Relaxed structures from a DFT study of these cases:
- solid Ga(iPr-amd)2Cl; molecular crystal, 2 formula units per primitive cell
- gaseous Ga(iPr-amd)2Cl; 2 formula units per primitive cell

They can include metastable forms, forms that only their symmetry keeps from distorting, and reference structures, such as a clean host or a free molecule. Many lattices were held, and may come from another functional.

The crystal (GaC16H34N4Cl), relaxed in rev-vdW-DF2 with the lattice free:
{"group": "C2/c", "cell": {"a": 11.391, "b": 12.719, "c": 13.978, "beta": 108.17}, "sites": [["C", "8f", 0.0037, 0.2454, 0.504], ["C", "8f", 0.0686, 0.3301, 0.4606], ["C", "8f", 0.0807, 0.1447, 0.528], ["C", "8f", 0.1289, 0.3334, 0.9122], ["C", "8f", 0.1722, 0.4996, 0.7399], ["C", "8f", 0.1948, 0.1586, 0.2654], ["C", "8f", 0.2108, 0.3861, 0.0051], ["C", "8f", 0.2388, 0.4027, 0.7966], ["Cl", "4e", 0, 0.0803, 0.75], ["Ga", "4e", 0, 0.2558, 0.75], ["H", "8f", 0.0135, 0.4028, 0.4438], ["H", "8f", 0.0324, 0.083, 0.5562], ["H", "8f", 0.0823, 0.3021, 0.39], ["H", "8f", 0.0837, 0.2257, 0.0554], ["H", "8f", 0.0994, 0.1156, 0.4598], ["H", "8f", 0.1027, 0.4749, 0.669], ["H", "8f", 0.1243, 0.4575, 0.2854], ["H", "8f", 0.13, 0.1072, 0.2877], ["H", "8f", 0.1429, 0.2256, 0.2224], ["H", "8f", 0.16, 0.349, 0.5139], ["H", "8f", 0.1699, 0.159, 0.5865], ["H", "8f", 0.1794, 0.4675, 0.009], ["H", "8f", 0.1912, 0.0699, 0.1336], ["H", "8f", 0.1924, 0.1106, 0.9935], ["H", "8f", 0.2075, 0.3453, 0.0735], ["H", "8f", 0.2371, 0.3101, 0.6663], ["H", "8f", 0.2387, 0.4468, 0.2223], ["N", "8f", 0.0257, 0.2815, 0.9066], ["N", "8f", 0.152, 0.3333, 0.8235]]}

A free molecule (16 C, 1 Cl, 1 Ga, 34 H and 4 N atoms), relaxed in rev-vdW-DF2:
56
pbc="F F F"
H -4.137 0.1 1.47
H -3.863 1.681 0.687
H -3.051 1.291 2.219
H 4.271 0.145 -1.009
H 4.057 -1.328 -0.025
H 3.91 0.276 0.726
H -0.307 2.853 -1.896
H -1.021 4.31 -1.153
H -2.075 3.034 -1.832
H 0.044 2.329 1.882
H 0.24 3.889 1.032
H 0.992 2.406 0.373
H -2.948 -1.584 2.849
H -1.781 -2.854 2.413
H -3.526 -3.221 2.437
H -2.77 -2.989 -1.256
H -3.355 -4.069 0.05
H -1.625 -3.652 -0.075
H 0.108 -3.217 1.213
H 1.38 -3.654 2.384
H 1.723 -3.674 0.628
H 1.294 0.109 2.699
H 1.114 -1.422 3.603
H -0.163 -0.895 2.466
H 1.21 0.147 -4.087
H 0.561 1.713 -3.568
H 2.034 1.662 -4.573
H 3.437 2.475 -1.175
H 3.395 2.983 -2.885
H 1.941 3.145 -1.866
H -2.027 2.882 0.641
H -3.918 -1.705 0.521
H 2.703 -1.651 1.672
H 3.265 0.515 -2.757
Cl -0.79 -1.44 -2.706
C -2.215 0.3 0.504
C 2.223 -0.287 -0.479
N -1.313 1.073 -0.123
N -1.944 -0.989 0.368
N 1.34 -1.023 0.218
N 1.634 0.424 -1.429
C -3.386 0.87 1.256
C 3.698 -0.302 -0.189
C -1.141 3.223 -1.282
C 0.106 2.804 0.891
C -2.78 -2.449 2.19
C -2.648 -3.263 -0.199
C 1.184 -3.145 1.428
C 0.925 -0.927 2.637
C 1.492 1.156 -3.759
C 2.812 2.507 -2.081
C -1.157 2.508 0.071
C -2.883 -2.056 0.709
C 1.613 -1.678 1.489
C 2.359 1.102 -2.502
Ga -0.24 -0.438 -0.822

A free molecule (16 C, 1 Cl, 1 Ga, 34 H and 4 N atoms), relaxed in rev-vdW-DF2:
56
pbc="F F F"
H 0.154 -4.118 1.339
H -1.516 -3.715 0.899
H -0.948 -3.428 2.562
H -1.164 3.7 -1.933
H -1.815 2.333 -2.858
H -0.19 2.956 -3.231
H 2.315 -2.303 -1.759
H 1.649 -3.832 -2.4
H 2.04 -3.675 -0.663
H -1.421 -1.63 -2.286
H -0.387 -2.621 -3.356
H 0.194 -1.04 -2.748
H -1.69 0.747 3.463
H 0.05 1.152 3.523
H -0.754 0.431 4.946
H 1.212 -2.475 3.604
H 0.88 -1.493 5.057
H 1.78 -0.788 3.677
H -1.886 2.481 2.012
H -3.43 3.094 1.353
H -1.874 3.744 0.761
H -3.113 -0.251 -0.38
H -4.155 0.736 0.685
H -2.636 0.027 1.312
H 1.825 3.734 -1.819
H 2.984 2.764 -0.875
H 3.382 3.261 -2.551
H 3.375 0.269 -1.509
H 2.555 -0.389 -2.955
H 3.828 0.844 -3.138
H -0.414 -3.499 -1.016
H -1.171 -1.659 3.637
H -2.831 2.153 -0.891
H 1.539 1.812 -3.42
Cl 2.329 0.966 1.37
C -0.227 -2.011 1.1
C -0.319 1.784 -1.421
N 0.227 -1.715 -0.127
N -0.266 -0.936 1.878
N -0.964 1.409 -0.306
N 0.859 1.182 -1.529
C -0.656 -3.392 1.506
C -0.895 2.749 -2.418
C 1.64 -3.143 -1.54
C -0.384 -1.941 -2.49
C -0.711 0.425 3.846
C 0.958 -1.463 3.958
C -2.39 2.832 1.099
C -3.112 0.491 0.434
C 2.572 2.927 -1.883
C 2.986 0.519 -2.509
C 0.223 -2.628 -1.263
C -0.355 -0.97 3.333
C -2.344 1.748 0.016
C 1.94 1.627 -2.401
Ga 0.522 0.216 0.307
